Relaxed crystal structures

CuCr3VS6 (R3), relaxed in r2SCAN:
{"group": "R3", "cell": {"a": 5.998, "c": 17.171}, "sites": [["Cr", "3a", 0, 0, 0], ["Cu", "3a", 0, 0, 0.168], ["Cr", "3a", 0, 0, 0.3352], ["V", "3a", 0, 0, 0.503], ["Cr", "3a", 0, 0, 0.6738], ["S", "9b", 0.3314, 0.9938, 0.2575], ["S", "9b", 0.6644, 0.001, 0.7488]]}
